Relaxed crystal structures

LaMn2P2 (I4/mmm), relaxed in r2SCAN:
{"group": "I4/mmm", "cell": {"a": 3.888, "c": 12.269}, "sites": [["La", "2a", 0, 0, 0], ["Mn", "4d", 0, 0.5, 0.25], ["P", "4e", 0, 0, 0.366]]}

Mg3UN4 (I4/mmm), relaxed in r2SCAN:
{"group": "I4/mmm", "cell": {"a": 4.571, "c": 8.741}, "sites": [["Mg", "2a", 0, 0, 0], ["Mg", "4d", 0, 0.5, 0.25], ["U", "2b", 0, 0, 0.5], ["N", "4c", 0, 0.5, 0], ["N", "4e", 0, 0, 0.2669]]}

Mg3UN4 (Cmmm), relaxed in r2SCAN:
{"group": "Cmmm", "cell": {"a": 8.609, "b": 6.405, "c": 3.368}, "sites": [["U", "2a", 0, 0, 0], ["Mg", "2b", 0.5, 0, 0], ["Mg", "4f", 0.25, 0.25, 0.5], ["N", "4g", 0.2362, 0, 0], ["N", "4j", 0, 0.2425, 0.5]]}

Mn3Ir5 (Cmmm), relaxed in r2SCAN:
{"group": "Cmmm", "cell": {"a": 7.438, "b": 7.696, "c": 3.849}, "sites": [["Mn", "2a", 0, 0, 0], ["Mn", "4j", 0, 0.2565, 0.5], ["Ir", "2b", 0.5, 0, 0], ["Ir", "4e", 0.25, 0.25, 0], ["Ir", "4h", 0.2467, 0, 0.5]]}
